Relaxed structures from a DFT study of the gas-phase protolysis Ni(CH2CHCH2)Cp + HI → NiCpI + CH3CHCH2

They can include metastable forms and fragments. Learned potentials proposed many of the starting structures.

The products' complex (8 C, 11 H, 1 I and 1 Ni atoms, singlet), relaxed in ωB97X-D3(BJ):
21
pbc="F F F"
Ni 0.073 0.757 0.037
C -1.937 -1.491 0.253
H -1.13 -2.191 0.512
H -2.869 -1.864 0.711
C -1.666 -0.099 0.76
H -2.414 0.655 0.497
C -0.789 0.2 1.789
H -0.193 -0.593 2.252
H -0.875 1.14 2.339
C 2.166 0.222 0.19
H 2.734 0.246 1.119
C 1.337 -0.856 -0.27
H 1.225 -1.82 0.228
C 0.793 -0.519 -1.558
H 0.154 -1.153 -2.171
C 1.128 0.817 -1.799
H 0.812 1.428 -2.643
C 1.981 1.28 -0.708
H 2.387 2.286 -0.621
I -0.836 3.059 -0.079
H -2.082 -1.503 -0.837
